Relaxed structures from a DFT study of the etch step (*Si)2(*SiF)Si• + COF2(g) → (*Si)2(*SiF)SiF + COF(g) (the dangling bond taking F from COF2) on Si(100)-(2×1), with one F on each dimer atom

They can include metastable forms and reference structures, such as a clean host or a free molecule. Learned potentials proposed many of the starting structures, and made any amorphous part.

A slab (F7H16Si56, net moment 1 μB), relaxed in r2SCAN+rVV10 with the first 32 atoms held:
79
Lattice="10.8715 0 0 0 10.8715 0 0 0 25" pbc="T T F"
H 0.806 0.806 6.004
H 6.24 0.804 6
H 1.912 1.912 6.004
H 7.35 1.914 6
H 3.523 3.523 6.004
H 8.957 3.522 6
H 4.63 4.63 6.004
H 10.068 4.632 6
H 0.804 6.24 6
H 6.241 6.241 6.004
H 1.914 7.35 6
H 7.348 7.348 6.004
H 3.522 8.957 6
H 8.959 8.959 6.004
H 4.632 10.068 6
H 10.066 10.066 6.004
Si 0 0 6.927
Si 5.436 0 6.927
Si 2.718 2.718 6.927
Si 8.154 2.718 6.927
Si 0 5.436 6.927
Si 5.436 5.436 6.927
Si 2.718 8.154 6.927
Si 8.154 8.154 6.927
Si 4.077 1.359 8.286
Si 9.513 1.359 8.286
Si 1.359 4.077 8.286
Si 6.795 4.077 8.286
Si 4.077 6.795 8.286
Si 9.513 6.795 8.286
Si 1.359 9.513 8.286
Si 6.795 9.513 8.286
Si 8.132 0.022 9.643
Si 5.452 2.702 9.645
Si 10.852 2.737 9.642
Si 8.177 5.415 9.641
Si 2.698 5.455 9.643
Si 0.019 8.135 9.643
Si 5.417 8.173 9.642
Si 2.739 10.848 9.641
Si 1.357 1.353 10.925
Si 4.073 4.08 10.938
Si 6.8 6.796 10.925
Si 9.511 9.514 10.93
Si 6.792 1.362 11.069
Si 9.514 4.075 11.07
Si 1.358 6.795 11.068
Si 4.078 9.511 11.07
Si 10.869 0.001 12.255
Si 2.709 2.715 12.256
Si 5.438 5.443 12.256
Si 8.152 8.156 12.256
Si 5.432 0.004 12.461
Si 8.15 2.722 12.462
Si 0 5.438 12.462
Si 2.715 8.153 12.462
Si 9.565 1.305 13.725
Si 4.012 1.416 13.727
Si 1.412 4.021 13.73
Si 6.737 4.141 13.729
Si 4.132 6.741 13.729
Si 9.454 6.853 13.726
Si 6.848 9.46 13.726
Si 1.3 9.57 13.726
Si 2.208 0.504 14.93
Si 0.496 2.217 14.933
Si 4.927 3.225 14.925
Si 3.234 4.919 14.89
Si 7.649 5.945 14.932
Si 5.936 7.657 14.932
Si 10.366 8.658 14.927
Si 8.655 10.37 14.928
F 2.597 0.114 16.435
F 0.109 2.604 16.439
F 5.332 2.82 16.421
F 8.04 5.558 16.437
F 5.547 8.042 16.438
F 10.758 8.265 16.431
F 8.265 10.759 16.433

A slab (CF9H16OSi56, net moment 1 μB), relaxed in r2SCAN+rVV10 with the first 32 atoms held:
83
Lattice="10.8715 0 0 0 10.8715 0 0 0 25" pbc="T T F"
H 0.806 0.806 6.004
H 6.24 0.804 6
H 1.912 1.912 6.004
H 7.35 1.914 6
H 3.523 3.523 6.004
H 8.957 3.522 6
H 4.63 4.63 6.004
H 10.068 4.632 6
H 0.804 6.24 6
H 6.241 6.241 6.004
H 1.914 7.35 6
H 7.348 7.348 6.004
H 3.522 8.957 6
H 8.959 8.959 6.004
H 4.632 10.068 6
H 10.066 10.066 6.004
Si 0 0 6.927
Si 5.436 0 6.927
Si 2.718 2.718 6.927
Si 8.154 2.718 6.927
Si 0 5.436 6.927
Si 5.436 5.436 6.927
Si 2.718 8.154 6.927
Si 8.154 8.154 6.927
Si 4.077 1.359 8.286
Si 9.513 1.359 8.286
Si 1.359 4.077 8.286
Si 6.795 4.077 8.286
Si 4.077 6.795 8.286
Si 9.513 6.795 8.286
Si 1.359 9.513 8.286
Si 6.795 9.513 8.286
Si 8.134 0.021 9.643
Si 5.453 2.702 9.643
Si 10.853 2.736 9.643
Si 8.177 5.414 9.642
Si 2.698 5.455 9.644
Si 0.018 8.136 9.644
Si 5.417 8.172 9.642
Si 2.738 10.848 9.64
Si 1.356 1.35 10.926
Si 4.075 4.078 10.935
Si 6.801 6.798 10.925
Si 9.511 9.515 10.933
Si 6.796 1.364 11.067
Si 9.518 4.079 11.071
Si 1.353 6.791 11.068
Si 4.076 9.51 11.069
Si 10.868 0.001 12.263
Si 2.71 2.714 12.252
Si 5.439 5.442 12.254
Si 8.156 8.153 12.258
Si 5.434 0.005 12.453
Si 8.156 2.725 12.461
Si -0.001 5.439 12.472
Si 2.71 8.15 12.458
Si 9.567 1.312 13.734
Si 4.018 1.413 13.719
Si 1.417 4.017 13.727
Si 6.743 4.143 13.727
Si 4.128 6.742 13.722
Si 9.452 6.854 13.738
Si 6.847 9.465 13.717
Si 1.299 9.563 13.732
Si 2.219 0.497 14.924
Si 0.514 2.21 14.931
Si 4.938 3.219 14.917
Si 3.247 4.908 14.871
Si 7.634 5.958 14.931
Si 5.927 7.667 14.919
Si 10.355 8.666 14.932
Si 8.648 10.376 14.925
O 10.865 5.433 16.077
F 2.604 0.115 16.434
F 5.337 2.815 16.416
F 5.538 8.051 16.428
F 8.258 10.752 16.435
F 0.168 2.57 16.463
F 7.962 5.598 16.461
F 10.719 8.309 16.461
C 0.161 5.454 17.246
F 1.245 5.882 17.842
F 10.188 5.054 18.15

A slab (CF9H16OSi56, net moment 1 μB), relaxed in r2SCAN+rVV10 with the first 32 atoms held:
83
Lattice="10.8715 0 0 0 10.8715 0 0 0 25" pbc="T T F"
H 0.806 0.806 6.004
H 6.24 0.804 6
H 1.912 1.912 6.004
H 7.35 1.914 6
H 3.523 3.523 6.004
H 8.957 3.522 6
H 4.63 4.63 6.004
H 10.068 4.632 6
H 0.804 6.24 6
H 6.241 6.241 6.004
H 1.914 7.35 6
H 7.348 7.348 6.004
H 3.522 8.957 6
H 8.959 8.959 6.004
H 4.632 10.068 6
H 10.066 10.066 6.004
Si 0 0 6.927
Si 5.436 0 6.927
Si 2.718 2.718 6.927
Si 8.154 2.718 6.927
Si 0 5.436 6.927
Si 5.436 5.436 6.927
Si 2.718 8.154 6.927
Si 8.154 8.154 6.927
Si 4.077 1.359 8.286
Si 9.513 1.359 8.286
Si 1.359 4.077 8.286
Si 6.795 4.077 8.286
Si 4.077 6.795 8.286
Si 9.513 6.795 8.286
Si 1.359 9.513 8.286
Si 6.795 9.513 8.286
Si 8.133 0.021 9.644
Si 5.451 2.703 9.645
Si 10.853 2.736 9.642
Si 8.178 5.416 9.639
Si 2.699 5.455 9.645
Si 0.019 8.135 9.644
Si 5.416 8.173 9.642
Si 2.738 10.847 9.64
Si 1.358 1.352 10.925
Si 4.075 4.081 10.941
Si 6.801 6.796 10.922
Si 9.512 9.515 10.933
Si 6.791 1.362 11.067
Si 9.518 4.081 11.067
Si 1.359 6.796 11.071
Si 4.071 9.506 11.069
Si 0.001 0 12.261
Si 2.709 2.714 12.256
Si 5.44 5.448 12.258
Si 8.15 8.156 12.254
Si 5.424 0 12.451
Si 8.152 2.728 12.452
Si 0.004 5.441 12.467
Si 2.714 8.149 12.473
Si 9.565 1.319 13.717
Si 4.01 1.408 13.722
Si 1.418 4.022 13.731
Si 6.744 4.142 13.723
Si 4.134 6.735 13.736
Si 9.453 6.855 13.73
Si 6.833 9.457 13.716
Si 1.299 9.568 13.742
Si 2.207 0.508 14.937
Si 0.496 2.222 14.933
Si 4.941 3.21 14.911
Si 3.257 4.898 14.878
Si 7.649 5.946 14.934
Si 5.934 7.656 14.939
Si 10.326 8.692 14.911
Si 8.626 10.396 14.905
F 2.591 0.129 16.447
F 0.111 2.611 16.442
F 5.348 2.804 16.408
F 8.048 5.56 16.439
F 5.565 8.05 16.448
F 8.25 10.773 16.417
F 10.624 8.36 16.464
O 2.166 6.87 16.854
F 0.312 5.66 16.953
C 1.2 6.509 17.426
F 0.845 6.849 18.632

A slab (CF9H16OSi56, net moment 1 μB), relaxed in r2SCAN+rVV10 with the first 32 atoms held:
83
Lattice="10.8715 0 0 0 10.8715 0 0 0 25" pbc="T T F"
H 0.806 0.806 6.004
H 6.24 0.804 6
H 1.912 1.912 6.004
H 7.35 1.914 6
H 3.523 3.523 6.004
H 8.957 3.522 6
H 4.63 4.63 6.004
H 10.068 4.632 6
H 0.804 6.24 6
H 6.241 6.241 6.004
H 1.914 7.35 6
H 7.348 7.348 6.004
H 3.522 8.957 6
H 8.959 8.959 6.004
H 4.632 10.068 6
H 10.066 10.066 6.004
Si 0 0 6.927
Si 5.436 0 6.927
Si 2.718 2.718 6.927
Si 8.154 2.718 6.927
Si 0 5.436 6.927
Si 5.436 5.436 6.927
Si 2.718 8.154 6.927
Si 8.154 8.154 6.927
Si 4.077 1.359 8.286
Si 9.513 1.359 8.286
Si 1.359 4.077 8.286
Si 6.795 4.077 8.286
Si 4.077 6.795 8.286
Si 9.513 6.795 8.286
Si 1.359 9.513 8.286
Si 6.795 9.513 8.286
Si 8.132 0.024 9.643
Si 5.451 2.705 9.646
Si 10.85 2.737 9.641
Si 8.175 5.414 9.641
Si 2.7 5.456 9.645
Si 0.022 8.134 9.643
Si 5.417 8.171 9.642
Si 2.739 10.846 9.641
Si 1.356 1.352 10.92
Si 4.078 4.085 10.943
Si 6.799 6.793 10.926
Si 9.515 9.516 10.924
Si 6.792 1.366 11.069
Si 9.511 4.075 11.07
Si 1.362 6.795 11.071
Si 4.076 9.505 11.07
Si 2.706 2.716 12.247
Si 8.156 8.157 12.244
Si 10.87 0.001 12.256
Si 5.44 5.449 12.273
Si 5.433 -0.001 12.452
Si 8.146 2.727 12.468
Si 10.868 5.438 12.457
Si 2.722 8.146 12.474
Si 9.561 1.303 13.723
Si 4.007 1.406 13.71
Si 1.405 4.017 13.719
Si 6.739 4.147 13.749
Si 9.449 6.854 13.717
Si 6.849 9.454 13.709
Si 1.3 9.567 13.727
Si 4.137 6.738 13.759
Si 2.206 0.505 14.926
Si 0.493 2.215 14.925
Si 4.913 3.211 14.907
Si 3.222 4.905 14.893
Si 10.361 8.657 14.921
Si 8.648 10.367 14.919
Si 7.657 5.956 14.952
Si 5.943 7.674 14.955
F 2.6 0.13 16.435
F 0.113 2.604 16.435
F 5.302 2.753 16.406
F 8.14 5.564 16.43
F 5.571 8.183 16.427
F 10.744 8.267 16.43
F 8.257 10.753 16.426
O 5.296 5.491 17.201
C 5.435 4.768 18.123
F 6.57 4.348 18.605
F 4.462 4.265 18.84

A slab (CF9H16OSi56, net moment 1 μB), relaxed in r2SCAN+rVV10 with the first 32 atoms held:
83
Lattice="10.8715 0 0 0 10.8715 0 0 0 25" pbc="T T F"
H 0.806 0.806 6.004
H 6.24 0.804 6
H 1.912 1.912 6.004
H 7.35 1.914 6
H 3.523 3.523 6.004
H 8.957 3.522 6
H 4.63 4.63 6.004
H 10.068 4.632 6
H 0.804 6.24 6
H 6.241 6.241 6.004
H 1.914 7.35 6
H 7.348 7.348 6.004
H 3.522 8.957 6
H 8.959 8.959 6.004
H 4.632 10.068 6
H 10.066 10.066 6.004
Si 0 0 6.927
Si 5.436 0 6.927
Si 2.718 2.718 6.927
Si 8.154 2.718 6.927
Si 0 5.436 6.927
Si 5.436 5.436 6.927
Si 2.718 8.154 6.927
Si 8.154 8.154 6.927
Si 4.077 1.359 8.286
Si 9.513 1.359 8.286
Si 1.359 4.077 8.286
Si 6.795 4.077 8.286
Si 4.077 6.795 8.286
Si 9.513 6.795 8.286
Si 1.359 9.513 8.286
Si 6.795 9.513 8.286
Si 8.134 0.021 9.643
Si 5.453 2.702 9.643
Si 10.852 2.737 9.643
Si 8.178 5.415 9.642
Si 2.696 5.456 9.644
Si 0.018 8.135 9.643
Si 5.418 8.172 9.642
Si 2.739 10.848 9.64
Si 1.357 1.352 10.925
Si 4.073 4.079 10.935
Si 6.803 6.798 10.926
Si 9.51 9.513 10.933
Si 6.795 1.364 11.066
Si 9.519 4.08 11.072
Si 1.351 6.79 11.069
Si 4.077 9.51 11.068
Si 10.869 0.001 12.258
Si 2.709 2.715 12.254
Si 5.438 5.442 12.251
Si 8.158 8.151 12.263
Si 5.435 0.005 12.453
Si 8.155 2.725 12.46
Si 10.868 5.44 12.478
Si 2.709 8.15 12.456
Si 9.566 1.309 13.729
Si 4.018 1.414 13.719
Si 1.417 4.019 13.732
Si 6.741 4.144 13.723
Si 4.128 6.742 13.719
Si 6.848 9.465 13.719
Si 1.298 9.563 13.726
Si 9.451 6.852 13.751
Si 2.221 0.492 14.921
Si 0.515 2.203 14.924
Si 4.938 3.22 14.917
Si 3.247 4.911 14.876
Si 7.626 5.956 14.934
Si 5.923 7.668 14.918
Si 10.361 8.666 14.938
Si 8.65 10.375 14.927
O 10.856 5.423 16.164
F 2.602 0.111 16.432
F 5.341 2.814 16.415
F 5.533 8.052 16.427
F 8.262 10.764 16.434
F 0.16 2.559 16.46
F 7.93 5.585 16.465
F 10.744 8.324 16.461
C 0.122 5.111 17.294
F 1.272 5.05 17.921
F 10.049 4.783 18.124

A slab (F8H16Si56), relaxed in r2SCAN+rVV10 with the first 32 atoms held:
80
Lattice="10.8715 0 0 0 10.8715 0 0 0 25" pbc="T T F"
H 0.806 0.806 6.004
H 6.24 0.804 6
H 1.912 1.912 6.004
H 7.35 1.914 6
H 3.523 3.523 6.004
H 8.957 3.522 6
H 4.63 4.63 6.004
H 10.068 4.632 6
H 0.804 6.24 6
H 6.241 6.241 6.004
H 1.914 7.35 6
H 7.348 7.348 6.004
H 3.522 8.957 6
H 8.959 8.959 6.004
H 4.632 10.068 6
H 10.066 10.066 6.004
Si 0 0 6.927
Si 5.436 0 6.927
Si 2.718 2.718 6.927
Si 8.154 2.718 6.927
Si 0 5.436 6.927
Si 5.436 5.436 6.927
Si 2.718 8.154 6.927
Si 8.154 8.154 6.927
Si 4.077 1.359 8.286
Si 9.513 1.359 8.286
Si 1.359 4.077 8.286
Si 6.795 4.077 8.286
Si 4.077 6.795 8.286
Si 9.513 6.795 8.286
Si 1.359 9.513 8.286
Si 6.795 9.513 8.286
Si 8.134 0.02 9.643
Si 5.455 2.698 9.643
Si 10.852 2.738 9.643
Si 8.174 5.416 9.643
Si 2.698 5.455 9.643
Si 0.02 8.134 9.643
Si 5.416 8.173 9.643
Si 2.738 10.852 9.643
Si 1.359 1.359 10.93
Si 4.076 4.077 10.93
Si 6.795 6.795 10.931
Si 9.513 9.512 10.93
Si 6.795 1.359 11.069
Si 9.513 4.077 11.069
Si 1.359 6.794 11.069
Si 4.077 9.513 11.069
Si 0 0 12.257
Si 2.718 2.718 12.258
Si 5.436 5.435 12.257
Si 8.154 8.154 12.258
Si 5.436 0 12.46
Si 8.154 2.718 12.46
Si 0 5.436 12.461
Si 2.718 8.153 12.46
Si 9.568 1.304 13.726
Si 4.021 1.415 13.727
Si 1.414 4.021 13.729
Si 6.739 4.133 13.727
Si 4.132 6.739 13.727
Si 9.457 6.85 13.728
Si 6.85 9.457 13.727
Si 1.303 9.568 13.727
Si 2.215 0.502 14.93
Si 0.503 2.214 14.931
Si 4.933 3.22 14.93
Si 3.222 4.933 14.931
Si 7.65 5.939 14.931
Si 5.938 7.651 14.93
Si 10.368 8.658 14.93
Si 8.656 10.37 14.93
F 2.605 0.112 16.433
F 0.113 2.602 16.435
F 5.324 2.831 16.434
F 2.834 5.322 16.435
F 8.038 5.549 16.435
F 5.547 8.04 16.434
F 10.758 8.269 16.434
F 8.267 10.761 16.433
